Relaxed point defects in Bi3VO7 (P-1)

Each is one defect in a periodic cell, named by the atoms that it adds and removes. Nearby atoms may have rearranged, and its site needn't be the most stable one. Unless it was free, the lattice is the bulk crystal's, which may come from another functional.

V in place of one O atom (Bi24O55V9, charge -3), loosely relaxed in r2SCAN:
88
Lattice="5.5054 -8.5269 0.0891 5.9641 8.5668 0.0122 0.7191 2.1506 14.0241" pbc="T T T"
Bi 4.744 -7.271 0.374
Bi 1.582 -1.196 0.608
Bi 7.104 -1.146 0.643
O 4.113 5.905 0.55
O 3.964 -4.911 0.872
O 4.502 -2.103 1.079
O 3.181 0.679 1.193
O 5.832 0.652 1.231
O 8.412 0.584 1.276
O 4.907 3.344 1.398
Bi 2.011 2.565 1.699
V 4.313 -3.607 1.9
V 4.576 4.928 1.891
Bi 7.201 2.267 2.01
V 0.529 0.546 2.51
O 6.016 5.474 2.668
O 5.754 -3.966 2.8
Bi 9.67 -0.335 2.932
Bi 4.467 0.047 2.878
O 6.823 -1.156 3.025
O 3.048 -3.488 3.097
O 3.3 4.851 3.117
O 1.608 -0.805 3.189
O 3.154 1.741 3.716
O 5.893 1.712 3.729
O 8.663 1.787 3.781
O 5.864 -6.573 3.876
Bi 7.082 -2.695 4.35
Bi 7.405 5.997 4.402
Bi 10.106 3.017 4.797
Bi 4.363 3.057 4.887
O 3.008 -1.294 5.447
O 5.916 7.486 5.422
O 8.659 -1.342 5.457
O 5.764 -1.099 5.567
Bi 1.368 0.905 5.59
Bi 7.064 0.897 5.628
O 2.248 3.089 6.062
O 7.76 3.12 6.154
O 5.064 1.604 6.323
O 10.825 1.677 6.333
V 4.554 6.864 6.341
V 4.373 -1.677 6.436
O 4.565 -3.328 6.528
O 4.795 5.219 6.475
O 7.62 5.564 7.543
O 7.56 -3.057 7.709
V 7.69 3.909 7.715
V 7.552 -4.715 7.763
O 1.372 0.545 7.815
O 7.085 0.571 7.91
O 4.229 -0.901 8.021
O 9.961 -0.873 7.999
O 6.119 -5.214 8.636
O 3.356 3.288 8.645
Bi 5.099 1.243 8.657
Bi 10.825 1.324 8.657
O 6.31 3.38 8.681
O 9.074 3.495 8.656
Bi 2.055 -0.898 9.259
Bi 7.845 -0.873 9.312
Bi 4.848 4.816 9.656
Bi 4.716 -3.755 9.753
O 9.126 0.54 10.251
O 6.55 8.984 10.331
O 6.15 0.105 10.389
O 3.333 0.462 10.392
O 6.572 5.804 10.774
O 10.431 3.101 10.921
O 4.626 3.297 11.03
O 6.495 -3.221 11.072
Bi 2.207 2.102 11.206
Bi 8.409 2.355 11.227
O 9.086 -2.327 11.333
O 9.276 5.972 11.258
V 7.746 5.747 12.068
V 7.664 -2.717 12.231
Bi 5.135 -0.142 12.279
Bi 5.36 8.402 12.265
O 3.599 1.649 12.846
O 9.269 1.364 12.867
O 6.352 1.545 12.867
O 7.631 4.247 12.89
O 6.859 9.866 12.859
O 7.084 -1.296 13
O 7.37 7.064 13.053
Bi 5.121 3.325 13.29
O 2.505 4.538 13.26

V in place of one O atom (Bi24O55V9, charge +2, atomic moments summing to 1 μB), loosely relaxed in r2SCAN:
88
Lattice="5.5054 -8.5269 0.0891 5.9641 8.5668 0.0122 0.7191 2.1506 14.0241" pbc="T T T"
Bi 7.051 -1.142 0.593
Bi 1.375 -0.985 0.669
O 4.753 -4.867 0.912
O 4.286 6.209 0.876
O 5.101 3.45 1.115
O 5.864 0.636 1.234
O 4.663 -2.037 1.333
O 8.594 0.524 1.257
O 3.092 0.589 1.333
Bi 7.04 -5.017 1.356
Bi 7.075 2.333 1.866
V 4.635 4.896 1.921
V 4.452 -3.596 2.032
V 1.5 1.062 2.648
O 2.952 -3.799 2.84
Bi 4.433 -0.061 2.932
O 3.235 4.528 2.923
O 5.877 5.332 3.019
O 7.465 -1.195 3.07
O 1.91 -0.898 3.094
Bi 9.487 -0.298 3.05
O 5.712 -3.838 3.236
O 5.608 -6.944 3.589
O 5.808 1.815 3.671
O 3.046 1.514 3.809
O 8.747 1.552 3.842
Bi 7.58 5.987 4.367
Bi 7.278 -2.713 4.564
Bi 4.248 3.001 4.831
Bi 10.049 2.931 4.913
O 8.861 -1.219 5.373
O 5.816 -1.259 5.462
O 6.113 7.351 5.517
O 3.059 -1.217 5.578
Bi 6.996 0.888 5.555
Bi 1.411 0.779 5.783
O 7.906 3.036 6.107
O 4.994 1.542 6.237
O 2.155 3.021 6.166
O 10.839 1.566 6.345
V 4.66 6.853 6.358
O 4.418 -3.419 6.516
V 4.431 -1.756 6.46
O 4.665 5.204 6.498
O 7.315 -3.045 7.548
V 7.708 3.767 7.722
O 7.609 5.416 7.68
V 7.448 -4.68 7.8
O 7.04 0.578 7.806
O 1.434 0.533 7.933
O 9.961 -0.903 8.022
O 4.374 -1.034 8.068
Bi 5.041 1.209 8.506
O 6.298 3.223 8.639
O 6.054 -5.225 8.736
Bi 10.791 1.208 8.703
O 9.041 3.318 8.735
O 3.285 3.507 8.755
Bi 7.778 -0.875 9.204
Bi 2.107 -0.921 9.379
Bi 4.616 -3.755 9.681
Bi 4.975 4.792 9.67
O 9.011 0.568 10.231
O 6.17 0.267 10.32
O 3.33 0.55 10.398
O 6.375 8.662 10.35
O 6.401 -3.318 11.029
Bi 8.05 2.282 11.039
O 9.029 -2.374 11.059
Bi 2.469 2.389 11.076
O 4.493 3.28 11.075
O 10.109 3.312 11.123
O 6.756 5.099 11.135
O 3.338 -2.377 11.266
V 7.639 -2.679 12.036
Bi 5.102 -0.096 12.135
V 7.908 5.776 12.224
Bi 5.392 8.384 12.286
O 7.101 -1.19 12.69
O 6.265 1.595 12.861
O 9.114 1.664 12.852
O 3.427 1.767 12.924
O 7.256 7.228 12.856
O 6.458 10.137 12.904
O 2.567 4.69 13.171
Bi 4.939 3.309 13.444
Bi 10.502 3.302 13.352
O 8.33 4.587 13.422

V in place of one O atom (Bi24O55V9, charge +4, atomic moments summing to 0.9 μB), loosely relaxed in r2SCAN:
88
Lattice="5.5054 -8.5269 0.0891 5.9641 8.5668 0.0122 0.7191 2.1506 14.0241" pbc="T T T"
Bi 1.805 -1.354 0.551
Bi 7.249 -1.143 0.556
O 3.929 -2.322 0.757
O 4.571 -5.108 1.061
O 9.656 -2.348 1.052
O 5.102 3.467 1.104
O 8.647 0.51 1.249
O 5.913 0.612 1.197
Bi 6.853 -5.226 1.335
O 3.013 0.42 1.343
Bi 7.132 2.339 1.848
V 4.134 -3.646 1.874
V 4.473 4.813 1.962
O 8.601 4.742 2.706
V 1.579 0.963 2.849
O 2.994 4.37 2.806
O 1.338 -0.9 2.913
Bi 4.634 0.026 2.935
O 5.411 -3.333 3
O 7.471 -1.13 3.066
Bi 9.499 -0.293 3.109
O 5.558 5.193 3.251
O 5.719 -6.757 3.64
O 5.806 1.789 3.636
O 3.113 1.449 3.767
O 8.771 1.587 3.829
Bi 7.363 6.004 4.349
Bi 7.111 -2.681 4.483
Bi 10.021 2.98 4.947
Bi 4.259 3.078 4.875
O 3.004 -1.218 5.329
O 8.798 -1.329 5.361
O 5.758 -1.146 5.392
Bi 7.048 0.929 5.585
O 6.032 7.383 5.558
Bi 1.339 0.808 5.86
O 7.942 3.082 6.11
O 2.248 2.983 6.202
V 4.337 -1.687 6.328
O 5.098 1.693 6.252
O 4.424 -3.343 6.402
O 10.814 1.643 6.388
V 4.597 6.79 6.369
O 4.722 5.133 6.479
O 7.385 -3.061 7.549
V 7.766 3.804 7.741
O 7.666 5.453 7.707
V 7.52 -4.686 7.83
O 7.076 0.546 7.781
O 4.213 -0.935 7.92
O 9.919 -0.95 8.022
O 1.387 0.527 7.968
Bi 5.116 1.253 8.512
O 6.396 3.244 8.707
O 9.127 3.347 8.704
O 6.12 -5.221 8.754
Bi 10.812 1.257 8.812
O 3.338 3.513 8.825
Bi 7.832 -0.904 9.186
Bi 2.154 -0.905 9.372
Bi 4.66 -3.766 9.707
Bi 5.032 4.828 9.73
O 9.067 0.522 10.236
O 6.326 0.399 10.327
O 3.442 0.547 10.311
O 6.536 8.86 10.479
O 9.02 -2.426 11.034
Bi 2.561 2.349 11.027
O 6.363 -3.225 11.143
Bi 8.052 2.188 11.05
O 10.234 3.237 11.089
O 4.586 3.281 11.111
O 3.294 -2.469 11.241
O 6.576 5.425 11.395
V 7.687 -2.688 12.083
Bi 5.239 -0.121 12.117
V 7.944 5.856 12.333
Bi 5.606 8.406 12.404
O 7.234 -1.198 12.798
O 3.603 1.625 12.838
O 9.242 1.612 12.842
O 6.39 1.58 12.851
O 7.586 7.408 13.061
O 2.595 4.634 13.209
O 6.596 10.169 13.158
Bi 10.581 3.314 13.307
Bi 5.01 3.276 13.423
O 8.346 4.581 13.441

V in place of one O atom (Bi24O55V9, charge +6, atomic moments summing to 0.9 μB), loosely relaxed in r2SCAN:
88
Lattice="5.5054 -8.5269 0.0891 5.9641 8.5668 0.0122 0.7191 2.1506 14.0241" pbc="T T T"
Bi 1.774 -1.92 0.435
Bi 7.082 -1.112 0.592
O 3.967 -2.452 0.756
O 6.105 8.492 0.787
O 4.186 -5.268 0.969
O 9.426 -2.171 0.981
O 4.34 3.532 1.045
O 5.751 0.697 1.247
O 8.486 0.587 1.275
O 2.825 0.853 1.376
Bi 2.28 3.034 1.728
V 4.322 -3.819 1.818
V 4.554 5.091 1.819
Bi 7.174 2.284 2.019
V 1.036 0.446 2.138
O 6.182 5.366 2.316
O 5.882 -3.653 2.577
O 1.893 -1.02 2.858
Bi 4.351 0.267 2.978
O 3.094 -3.818 3.054
O 7.346 -1.055 3.064
Bi 9.392 -0.303 3.119
O 3.48 4.928 3.186
O 5.704 -7.167 3.409
O 8.665 1.64 3.737
O 5.833 1.85 3.707
O 3.12 1.991 3.654
Bi 7.462 5.961 4.272
Bi 7.092 -2.673 4.41
Bi 9.933 3.059 4.932
Bi 4.355 3.165 5.032
O 8.746 -1.306 5.335
O 6.001 7.44 5.316
O 2.929 -1.263 5.367
O 5.697 -1.159 5.388
Bi 6.981 0.826 5.596
Bi 1.36 0.872 5.602
O 8.03 3.072 6.132
O 5.002 1.519 6.247
O 2.267 3.071 6.164
O 4.399 -3.4 6.33
V 4.302 -1.733 6.319
O 10.854 1.638 6.26
V 4.628 6.894 6.281
O 4.756 5.266 6.552
O 7.309 -3.04 7.642
O 7.62 5.492 7.621
V 7.774 3.857 7.74
V 7.488 -4.68 7.816
O 1.324 0.494 7.77
O 7.098 0.494 7.802
O 4.219 -0.998 7.917
O 9.945 -0.83 7.918
Bi 5.094 1.144 8.528
Bi 10.811 1.25 8.557
O 6.109 -5.278 8.722
O 6.366 3.284 8.651
O 3.299 3.485 8.823
O 9.094 3.497 8.801
Bi 7.825 -0.961 9.169
Bi 2.066 -0.927 9.235
Bi 5.025 4.783 9.637
Bi 4.76 -3.755 9.775
O 6.227 0.126 10.25
O 3.332 0.553 10.21
O 6.318 8.67 10.297
O 9.059 0.494 10.391
Bi 2.559 2.355 10.951
Bi 8.2 2.356 11.098
O 4.523 3.277 11.08
O 6.612 -3.264 11.209
O 3.31 -2.412 11.156
O 10.265 3.307 11.193
O 6.635 5.328 11.248
O 9.227 -2.202 11.295
Bi 10.412 -0.324 11.933
Bi 5.255 -0.179 12.124
V 7.972 5.792 12.216
V 7.786 -2.618 12.266
O 6.346 1.588 12.779
O 7.214 -1.149 12.942
O 3.466 1.555 12.872
O 9.233 1.608 12.884
O 7.581 7.233 13.093
O 8.437 4.436 13.237
Bi 4.927 3.221 13.355
O 2.716 4.79 13.408
Bi 10.441 3.472 13.522

V in place of one O atom (Bi24O55V9, charge -2, atomic moments summing to 0.9 μB), loosely relaxed in r2SCAN:
88
Lattice="5.5054 -8.5269 0.0891 5.9641 8.5668 0.0122 0.7191 2.1506 14.0241" pbc="T T T"
Bi 4.797 -7.209 0.359
Bi 1.616 -1.185 0.596
Bi 7.069 -1.187 0.616
O 9.636 -2.432 0.776
O 4.019 -4.899 0.881
O 4.524 -2.099 1.136
O 5.814 0.645 1.212
O 3.164 0.651 1.154
O 8.413 0.509 1.268
O 4.974 3.419 1.311
Bi 2.059 2.605 1.634
V 4.359 -3.617 1.939
Bi 7.129 2.226 1.911
V 4.615 4.97 1.905
V 0.591 0.627 2.546
O 6.035 5.543 2.67
O 5.822 -3.982 2.812
Bi 4.422 0.07 2.868
O 6.926 -1.175 3.019
Bi 9.57 -0.259 2.974
O 3.089 -3.527 3.14
O 3.372 4.862 3.149
O 1.69 -0.781 3.158
O 3.157 1.782 3.655
O 5.904 1.751 3.7
O 8.765 1.629 3.801
O 5.749 -6.653 3.946
Bi 7.102 -2.708 4.367
Bi 7.441 6.046 4.396
Bi 10.054 3.005 4.885
Bi 4.362 3.058 4.897
O 5.913 7.533 5.387
O 8.653 -1.306 5.472
O 3.005 -1.248 5.472
O 5.762 -1.135 5.553
Bi 7.017 0.853 5.632
Bi 1.359 0.912 5.665
O 2.244 3.102 6.062
O 7.794 3.094 6.108
O 5.017 1.559 6.302
V 4.563 6.898 6.332
V 4.366 -1.683 6.444
O 10.833 1.701 6.408
O 4.79 5.253 6.449
O 4.514 -3.338 6.512
O 7.613 5.541 7.532
O 7.518 -3.041 7.687
V 7.691 3.884 7.682
V 7.542 -4.696 7.765
O 1.37 0.537 7.862
O 7.047 0.557 7.887
O 4.227 -0.928 8.036
O 9.965 -0.87 7.999
O 6.121 -5.21 8.648
O 3.358 3.334 8.642
O 6.3 3.354 8.619
O 9.061 3.466 8.636
Bi 5.066 1.238 8.659
Bi 10.809 1.333 8.711
Bi 2.043 -0.933 9.279
Bi 7.828 -0.878 9.292
Bi 4.879 4.815 9.641
Bi 4.693 -3.763 9.749
O 9.088 0.546 10.244
O 6.129 0.101 10.367
O 3.312 0.439 10.397
O 6.528 8.941 10.376
O 6.584 5.771 10.835
O 10.427 3.073 10.903
O 6.468 -3.213 11.042
O 4.676 3.269 10.99
Bi 2.152 2.074 11.192
Bi 8.397 2.352 11.233
O 9.073 -2.354 11.287
O 9.285 5.962 11.293
V 7.762 5.749 12.123
V 7.65 -2.725 12.188
Bi 5.119 -0.162 12.242
Bi 5.36 8.399 12.301
O 3.58 1.648 12.817
O 9.241 1.34 12.861
O 6.332 1.532 12.851
O 6.841 9.865 12.867
O 7.087 -1.302 12.968
O 7.653 4.265 12.984
O 7.392 7.091 13.084
Bi 5.106 3.313 13.216
O 2.486 4.517 13.21

V in place of one Bi atom (Bi23O56V9, charge +2), loosely relaxed in r2SCAN:
88
Lattice="5.5054 -8.5269 0.0891 5.9641 8.5668 0.0122 0.7191 2.1506 14.0241" pbc="T T T"
Bi 1.376 -1.13 0.554
V 7.212 -0.343 0.712
O 4.551 -5.188 0.931
O 4.058 -2.4 0.92
O 5.322 3.632 1.088
O 2.916 0.623 1.244
O 6.047 0.817 1.232
O 5.064 6.45 1.2
O 5.675 -7.874 1.264
O 8.604 0.588 1.396
V 4.235 -3.826 1.861
O 7.129 -1.603 1.867
Bi 6.971 -6.236 1.972
V 4.86 4.964 2.021
Bi 7.277 2.551 2.175
O 3.257 4.677 2.695
O 8.762 4.495 2.853
O 1.883 -1.156 2.979
Bi 3.86 -0.184 3.035
Bi 10.208 0.179 3.01
O 5.523 -3.772 3.069
O 5.931 4.919 3.395
O 5.622 -6.769 3.725
O 3.043 1.674 3.729
Bi 7.238 -2.603 3.839
O 8.852 1.73 3.791
O 6.02 1.983 3.836
Bi 7.582 5.954 4.527
Bi 4.383 3.077 4.859
Bi 10.096 3.151 4.921
O 8.85 -1.164 4.971
O 5.922 -1.045 5.213
O 3.19 -0.983 5.325
O 6.042 7.429 5.286
Bi 1.34 0.982 5.6
Bi 7.127 0.997 5.624
O 7.927 3.181 6.146
V 4.532 6.943 6.093
O 2.105 3.114 6.168
O 4.492 -3.183 6.287
V 4.583 -1.528 6.25
O 5.131 1.693 6.328
O 4.564 5.302 6.298
O 10.806 1.704 6.354
O 7.566 5.569 7.519
O 9.801 -0.784 7.744
V 7.765 3.935 7.736
O 7.254 -3.048 7.791
O 1.314 0.508 7.776
V 7.486 -4.68 7.863
O 4.529 -0.846 7.871
O 7.18 0.688 7.929
Bi 10.815 1.19 8.597
Bi 5.182 1.295 8.598
O 6.414 3.396 8.741
O 3.407 3.5 8.729
O 9.193 3.601 8.651
O 6.167 -5.333 8.853
Bi 2.205 -0.939 9.136
Bi 7.836 -0.843 9.295
Bi 4.951 4.826 9.784
Bi 4.706 -3.852 9.87
O 3.354 0.523 10.208
O 6.397 8.383 10.208
O 6.348 0.342 10.547
O 9.147 0.437 10.485
O 8.931 5.925 10.923
O 8.605 -2.751 10.988
Bi 2.571 2.279 11.041
O 4.618 3.213 11.099
O 10.123 3.131 11.158
Bi 8.039 2.076 11.263
O 6.295 5.319 11.669
O 6.089 -3.65 11.866
Bi 5.613 8.296 12.181
V 7.842 5.819 12.269
V 7.578 -2.892 12.365
Bi 5.351 -0.149 12.52
O 6.615 10.126 12.709
O 3.598 1.65 12.867
O 7.579 7.441 12.88
O 7.222 -1.331 12.958
O 6.493 1.535 13.209
O 9.039 1.682 13.18
Bi 10.684 3.351 13.319
Bi 4.937 3.358 13.407
O 2.846 4.608 13.435
O 8.491 4.7 13.372

V in place of one Bi atom (Bi23O56V9, charge +1, atomic moments summing to 0.9 μB), loosely relaxed in r2SCAN:
88
Lattice="5.5054 -8.5269 0.0891 5.9641 8.5668 0.0122 0.7191 2.1506 14.0241" pbc="T T T"
Bi 1.372 -1.123 0.569
V 7.198 -0.47 0.719
O 4.14 -2.409 0.922
O 4.648 -5.216 0.994
O 5.234 3.633 1.036
O 5.655 -7.893 1.248
O 2.928 0.632 1.238
O 6.009 0.849 1.197
O 5.049 6.455 1.184
O 8.618 0.696 1.378
Bi 6.879 -6.224 1.928
V 4.324 -3.811 1.89
V 4.854 4.965 2.001
O 7.182 -1.549 2.063
Bi 7.191 2.476 2.101
O 3.288 4.693 2.74
O 8.893 4.556 2.918
O 1.906 -1.151 2.961
Bi 3.889 -0.127 3.03
Bi 10.112 0.175 2.962
O 5.631 -3.791 3.063
O 5.982 4.88 3.325
O 5.555 -6.767 3.695
O 3.025 1.68 3.758
O 8.803 1.727 3.829
O 5.955 1.878 3.813
Bi 7.29 -2.619 3.953
Bi 7.596 5.946 4.48
Bi 4.378 3.053 4.849
Bi 10.067 3.142 4.908
O 8.85 -1.11 4.983
O 5.915 -1.062 5.231
O 3.177 -0.975 5.327
O 6.05 7.408 5.291
Bi 1.318 0.961 5.56
Bi 7.11 0.997 5.611
O 7.887 3.19 6.128
V 4.539 6.953 6.089
O 2.094 3.101 6.161
O 4.453 -3.175 6.291
V 4.559 -1.522 6.259
O 5.115 1.684 6.34
O 10.786 1.686 6.341
O 4.515 5.312 6.269
O 7.56 5.568 7.541
V 7.758 3.929 7.727
O 7.226 -3.055 7.772
O 9.818 -0.796 7.753
O 1.306 0.503 7.752
V 7.482 -4.686 7.852
O 4.506 -0.844 7.883
O 7.176 0.664 7.936
Bi 10.809 1.192 8.59
Bi 5.181 1.301 8.613
O 9.188 3.572 8.625
O 6.416 3.383 8.733
O 3.402 3.519 8.716
O 6.167 -5.339 8.847
Bi 2.196 -0.922 9.132
Bi 7.841 -0.854 9.301
Bi 4.961 4.816 9.8
Bi 4.7 -3.848 9.857
O 3.336 0.547 10.203
O 6.388 8.394 10.209
O 6.342 0.311 10.534
O 9.146 0.435 10.474
O 8.969 5.962 10.929
O 8.678 -2.721 11.034
Bi 2.603 2.307 11.073
O 4.65 3.187 11.08
O 10.113 3.148 11.153
Bi 8.069 2.081 11.27
O 6.341 5.309 11.637
O 6.089 -3.538 11.77
Bi 5.599 8.315 12.185
V 7.864 5.834 12.259
V 7.576 -2.866 12.36
Bi 5.351 -0.17 12.508
O 6.611 10.125 12.718
O 3.623 1.624 12.877
O 7.573 7.445 12.873
O 7.244 -1.307 12.988
O 6.478 1.517 13.216
O 9.079 1.675 13.166
Bi 10.649 3.336 13.362
O 2.745 4.584 13.439
O 8.505 4.726 13.384
Bi 5.003 3.325 13.489

Bi in place of one O atom (Bi25O55V8, charge +1), loosely relaxed in r2SCAN:
88
Lattice="5.5054 -8.5269 0.0891 5.9641 8.5668 0.0122 0.7191 2.1506 14.0241" pbc="T T T"
Bi 1.762 -1.462 0.417
O 3.801 -2.711 0.474
Bi 7.146 -1.149 0.647
O 9.534 -2.501 0.794
O 3.261 0.159 1.089
O 5.887 0.638 1.243
O 8.633 0.385 1.29
O 5.07 3.452 1.404
O 4.929 -5.162 1.459
V 4.154 -3.69 1.871
Bi 7.183 2.257 1.964
V 4.587 4.994 1.955
Bi 7.181 -5.505 2.16
Bi 0.496 0.452 2.361
O 8.642 4.542 2.706
O 5.915 5.727 2.784
O 5.112 -2.766 2.975
O 2.062 -1.014 3.008
Bi 4.334 0.05 2.961
O 7.196 -1.113 3.12
O 3.303 4.853 3.159
Bi 9.283 -0.536 3.263
O 3.19 1.828 3.618
O 8.851 1.511 3.808
O 5.967 1.875 3.765
O 6.185 -5.184 4.072
Bi 7.485 6 4.367
Bi 6.849 -2.785 4.482
Bi 10.042 3.134 4.846
Bi 4.42 3.106 4.889
O 5.981 7.359 5.361
O 8.718 -1.38 5.486
O 2.941 -1.141 5.55
O 5.704 -1.073 5.509
Bi 1.378 1.039 5.527
Bi 7.052 0.91 5.595
O 10.872 1.76 6.233
O 2.371 2.999 6.239
O 7.796 3.078 6.168
O 4.487 -3.35 6.282
O 5.066 1.597 6.283
V 4.629 6.809 6.346
V 4.339 -1.673 6.404
O 4.77 5.176 6.587
O 7.322 -3.074 7.633
O 7.645 5.482 7.612
O 1.356 0.515 7.686
V 7.526 -4.704 7.846
O 7.144 0.569 7.84
V 7.739 3.833 7.751
O 4.323 -1.02 8.038
O 9.995 -0.884 7.988
Bi 5.155 1.248 8.553
Bi 10.841 1.225 8.599
O 6.381 3.287 8.748
O 9.131 3.424 8.703
O 6.154 -5.295 8.78
O 3.348 3.514 8.818
Bi 2.117 -0.893 9.156
Bi 7.88 -0.901 9.221
Bi 4.706 -3.786 9.791
Bi 4.984 4.811 9.771
O 3.347 0.567 10.135
O 6.449 8.743 10.248
O 6.368 0.32 10.348
O 9.13 0.525 10.266
Bi 2.513 2.316 10.991
O 8.945 -2.477 11.132
Bi 8.059 2.179 11.055
O 4.554 3.202 11.063
O 10.143 3.242 11.15
O 9.2 6.114 11.095
O 6.313 -3.423 11.385
O 6.596 5.167 11.365
Bi 5.251 -0.23 12.166
V 7.932 5.801 12.235
Bi 5.452 8.357 12.178
V 7.665 -2.785 12.27
O 3.547 1.525 12.726
O 7.156 -1.268 12.944
O 6.336 1.499 12.887
O 9.152 1.587 12.864
O 7.419 7.331 12.892
O 6.518 10.068 12.86
Bi 10.584 3.193 13.348
O 2.7 4.6 13.319
Bi 5.015 3.224 13.437
O 8.452 4.647 13.396

Bi in place of one O atom (Bi25O55V8, charge +3), loosely relaxed in r2SCAN:
88
Lattice="5.5054 -8.5269 0.0891 5.9641 8.5668 0.0122 0.7191 2.1506 14.0241" pbc="T T T"
O 9.651 -2.382 0.679
Bi 7.186 -0.996 0.655
Bi 1.354 -1.064 0.764
O 4.963 3.364 1.019
O 4.582 -5.009 1.187
O 2.881 0.569 1.246
O 5.772 0.668 1.234
O 5.577 -7.884 1.333
O 4.445 -2.186 1.3
O 8.603 0.63 1.271
Bi 6.946 2.428 1.74
V 4.641 4.922 1.703
Bi 6.832 -6.223 2.159
V 4.527 -3.67 2.223
O 6.09 5.404 2.495
O 3.428 4.719 2.921
O 7.606 -1.07 3.045
Bi 3.972 -0.117 2.998
Bi 9.667 -0.082 3.039
O 1.951 -1.042 3.05
O 3.147 -3.831 3.247
O 5.929 -3.802 3.223
O 3.01 1.759 3.639
O 5.959 2.124 3.689
O 5.702 -6.743 3.879
O 8.85 1.661 3.909
Bi 7.479 5.905 4.355
Bi 7.417 -2.6 4.502
Bi 4.298 3.158 4.692
Bi 10.139 3.038 5.018
Bi 7.069 0.99 5.341
O 3.119 -1.427 5.362
O 5.849 -1.239 5.382
O 8.903 -1.01 5.401
O 6.139 7.508 5.394
Bi 1.402 0.909 5.567
O 4.904 1.525 6.025
O 7.878 3.052 6.123
O 2.098 3.178 6.073
O 4.768 5.352 6.265
V 4.729 7.002 6.287
V 4.487 -1.762 6.362
O 10.906 1.588 6.433
O 4.633 -3.391 6.653
O 7.579 -2.914 7.576
O 7.721 5.472 7.568
V 7.549 -4.582 7.726
O 7.029 0.565 7.739
V 7.729 3.824 7.705
O 4.3 -0.91 7.905
O 1.469 0.55 7.852
O 10.03 -0.845 8.034
Bi 4.97 1.336 8.128
O 6.262 3.333 8.55
O 3.403 3.418 8.554
O 6.133 -5.084 8.683
Bi 10.98 1.356 8.665
O 9.053 3.355 8.739
Bi 8.018 -0.84 9.002
Bi 2.177 -0.898 9.24
Bi 4.692 -3.649 9.579
Bi 4.917 4.634 9.82
O 3.45 0.546 10.226
O 9.054 0.604 10.304
O 6.673 8.906 10.448
O 6.463 -2.687 10.573
O 6.811 5.336 10.922
Bi 8.438 2.509 11.093
O 4.67 2.926 11.055
O 10.466 3.378 11.069
Bi 5.543 0.739 11.165
Bi 2.191 2.086 11.231
O 3.467 -2.353 11.483
O 3.547 5.911 11.486
V 7.41 -2.795 12.032
V 7.856 5.811 12.205
Bi 5.316 8.406 12.237
O 7.168 -4.319 12.772
O 6.468 1.789 12.842
O 9.368 1.665 12.872
O 6.57 10.081 12.901
O 6.773 -1.518 13.042
O 3.43 1.506 12.962
O 7.265 7.212 12.985
Bi 4.563 -1.075 13.186
O 8.078 4.501 13.278
Bi 4.982 3.245 13.507
Bi 10.848 3.34 13.541

Bi in place of one O atom (Bi25O55V8, charge +5), loosely relaxed in r2SCAN:
88
Lattice="5.5054 -8.5269 0.0891 5.9641 8.5668 0.0122 0.7191 2.1506 14.0241" pbc="T T T"
Bi 1.502 -1.1 0.607
O 4.017 -2.37 0.654
Bi 7.163 -1.164 0.655
O 4.232 6.123 0.784
O 5.678 -7.928 1.122
O 4.873 -5.099 1.21
O 5.834 0.538 1.242
O 8.672 0.475 1.206
O 2.984 0.567 1.236
O 5.003 3.341 1.227
V 4.28 -3.617 1.806
Bi 6.84 -6.275 1.902
Bi 7.056 2.202 1.883
V 4.487 4.823 1.899
O 8.766 4.63 2.693
O 3.012 4.523 2.782
Bi 9.75 -0.229 2.944
O 5.436 -3.045 2.977
O 1.916 -1.085 2.952
O 7.712 -1.128 2.989
Bi 4.055 -0.167 2.994
O 5.669 5.304 3.08
O 8.764 1.5 3.748
O 5.881 1.694 3.721
O 5.66 -6.82 3.775
O 3.056 1.519 3.92
Bi 7.19 -2.68 4.241
Bi 7.504 5.871 4.227
Bi 10.015 3.033 4.451
Bi 4.458 2.961 4.665
O 5.826 -1.02 5.32
O 8.845 -1.167 5.442
O 3.096 -1.133 5.38
O 6.004 7.395 5.412
Bi 1.36 0.916 5.478
Bi 7.1 0.965 5.588
O 4.617 -3.354 6.131
O 7.825 3.233 6.072
O 2.23 3.171 6.157
V 4.485 -1.591 6.252
O 5.138 1.753 6.305
O 10.846 2.14 6.321
V 4.632 6.921 6.317
O 4.392 5.144 6.574
V 2.916 4.335 7.242
O 7.32 5.641 7.396
Bi 5.306 -4.756 7.529
O 7.221 -3.06 7.623
V 7.698 4.039 7.608
O 4.436 -0.926 7.831
O 1.343 0.488 7.841
O 9.961 -0.781 7.933
O 7.114 0.603 7.855
O 9.262 3.974 8.447
Bi 5.193 1.396 8.547
O 6.472 3.384 8.715
O 3.312 3.578 8.71
Bi 10.845 0.922 9.003
Bi 2.207 -0.925 9.149
Bi 7.697 -0.866 9.286
Bi 5.057 4.902 9.873
O 3.341 0.558 10.228
O 9.063 0.46 10.29
O 6.324 8.187 10.297
Bi 4.653 -3.479 10.407
O 6.312 0.369 10.401
O 4.609 3.225 11.044
Bi 2.604 2.354 11.052
O 10.121 3.22 11.074
O 8.869 -2.536 11.173
Bi 7.986 2.153 11.197
O 6.688 5.241 11.315
O 3.374 -2.315 11.624
O 6.3 -3.582 11.801
Bi 5.159 -0.081 12.298
V 7.697 -2.718 12.433
Bi 5.344 8.232 12.434
V 7.836 5.795 12.464
O 6.517 9.97 12.759
O 7.171 -1.168 12.934
O 9.195 1.493 12.882
O 6.376 1.592 12.882
O 3.547 1.686 12.867
O 7.252 7.198 13.231
Bi 10.729 3.149 13.428
O 8.141 4.49 13.504
Bi 5.051 3.331 13.553
O 2.855 4.831 13.573
